Relaxed surfaces of Ag2SiS3 (P21/c)

Miller indices refer to the conventional cell with roughly a = 6.7 Å, b = 6.7 Å, c = 13.4 Å, beta = 118.6°. A slab's termination, or an adsorbate's site, needn't be the most stable one. Unless it was free, the lattice is the bulk crystal's, which may come from another functional.

A (001) slab (8 Ag, 12 S and 4 Si atoms), relaxed in r2SCAN:
24
Lattice="6.6429 0 0 0 6.6559 0 0 0 26.1144" pbc="T T F"
Ag 3.021 3.406 8.121
S 4.633 1.646 8.247
S 1.496 5.265 8.395
Ag 3.748 6.128 9.126
S 0.942 2.166 9.97
Si 5.413 2.297 10.08
Si 0.858 4.339 10.168
S 5.34 4.461 10.368
Ag 2.3 0.764 11.57
S 4.741 1.339 11.828
S 1.798 4.974 11.945
Ag 6.427 6.477 13.028
Ag 3.342 3.149 13.086
S 1.328 1.646 14.17
S 5.027 4.667 14.287
Ag 0.826 4.092 14.544
S 4.428 1.133 15.747
Si 2.268 1.011 15.947
Si 4.356 5.625 16.035
S 2.184 5.494 16.144
Ag 6.021 2.8 16.988
S 1.629 1.937 17.72
S 5.136 4.974 17.868
Ag 0.105 0.078 17.994

A (001) slab (8 Ag, 12 S and 4 Si atoms), relaxed in r2SCAN with the first 11 atoms held:
24
Lattice="6.6429 0 0 0 6.6559 0 0 0 24.9484" pbc="T T F"
Si 5.417 2.3 10.13
Si 0.834 4.356 10.152
S 5.313 4.463 10.376
Ag 2.389 0.726 11.392
S 4.78 1.351 11.884
S 1.786 4.987 11.916
Ag 6.511 6.459 13.032
Ag 3.258 3.131 13.082
S 1.339 1.659 14.198
S 4.988 4.679 14.231
Ag 0.737 4.053 14.722
Ag 6.234 0.053 7.857
Ag 3.073 3.554 7.858
S 4.515 1.698 8.255
S 1.448 5.28 8.29
Ag 3.73 6.074 9.182
S 0.939 2.195 9.841
S 4.438 1.113 15.741
Si 2.278 1.038 16.043
Si 4.371 5.604 16.068
S 2.19 5.522 16.229
Ag 5.913 2.68 17.071
S 1.62 2.142 17.618
S 5.421 5.001 17.703

A (001) slab (8 Ag, 12 S and 4 Si atoms), relaxed in r2SCAN with the first 11 atoms held:
24
Lattice="6.6429 0 0 0 6.6559 0 0 0 24.9484" pbc="T T F"
Si 5.417 2.3 10.13
Si 0.834 4.356 10.152
S 5.313 4.463 10.376
Ag 2.389 0.726 11.392
S 4.78 1.351 11.884
S 1.786 4.987 11.916
Ag 6.511 6.459 13.032
Ag 3.258 3.131 13.082
S 1.339 1.659 14.198
S 4.988 4.679 14.231
Ag 0.737 4.053 14.722
Ag 3.148 3.64 7.82
Ag 6.155 6.644 7.824
S 4.517 1.724 8.249
S 1.421 5.276 8.284
Ag 3.696 6.106 9.168
S 0.94 2.195 9.847
S 4.44 1.108 15.742
Si 2.279 1.036 16.04
Si 4.369 5.598 16.066
S 2.189 5.521 16.23
Ag 5.925 2.661 17.079
S 1.629 2.135 17.624
S 5.417 4.983 17.702

A (11-2) slab (24 Ag, 36 S and 12 Si atoms), relaxed in r2SCAN with the first 28 atoms held:
72
Lattice="9.4037 0 0 -4.4345 12.6824 0 0 0 28.3714" pbc="T T F"
Ag 5.996 5.762 11.524
S 0.723 4.83 11.931
S 3.933 4.399 12.116
Ag 8.064 3.468 12.523
S 2.459 11.464 12.618
Ag -2.252 12.623 12.744
Ag 0.157 8.159 12.964
Ag 4.907 8.225 12.989
S -2.161 7.052 13.294
Si 2.328 5.196 13.357
S 0.062 0.92 13.701
S 4.314 0.884 13.701
S 2.554 7.258 13.695
Si 1.002 11.867 14.188
Si 3.912 11.89 14.184
S 6.795 3.817 14.677
S -0.118 10.156 14.67
S 5.034 10.191 14.67
Si 7.021 5.879 15.014
S 2.106 4.023 15.077
Ag -0.212 2.916 15.408
Ag 4.441 2.851 15.382
Ag -2.238 11.134 15.628
Ag 1.285 7.608 15.849
S 2.455 12.293 15.754
S 5.416 6.676 16.255
S -0.779 6.245 16.441
Ag 3.352 5.314 16.847
S 7.96 2.59 7.291
S -2.219 9.375 8.361
Ag 0.444 2.206 8.719
S 2.336 5.053 8.845
Si 7.331 3.386 9.043
Ag 4.493 6.221 9.13
S 7.015 5.448 9.174
S 0.13 11.816 9.195
S 4.804 11.794 9.202
Ag 0.043 6.126 9.292
Ag 2.464 11.454 9.255
Si -0.8 10.043 9.828
Si 5.78 10.038 9.827
S 2.186 1.941 10.381
S 0.412 8.406 10.363
S 4.54 8.415 10.382
S 6.809 2.251 10.703
Si 2.325 4.008 10.658
Ag 4.558 0.772 11.108
Ag 9.055 0.751 11.142
Ag 2.468 9.301 11.412
S -2.224 10.432 11.449
S 2.168 0.644 16.923
Ag 6.881 1.774 16.96
Ag 0.293 10.324 17.229
Ag 4.79 10.303 17.263
Si -2.381 7.068 17.713
S 2.539 8.824 17.668
S -0.468 2.669 18.009
S 4.808 2.66 17.99
S -2.242 9.135 17.99
Si 0.744 1.032 18.544
Si 3.568 1.038 18.545
Ag -0.098 4.949 19.08
Ag 2.45 12.304 19.116
Ag 4.856 4.854 19.241
S 2.333 5.627 19.198
S 4.784 11.942 19.176
S 0.11 11.963 19.17
Si 2.017 7.689 19.329
S 7.013 6.022 19.526
Ag -0.499 8.869 19.652
S 2.164 1.7 20.01
S 1.388 8.485 21.081
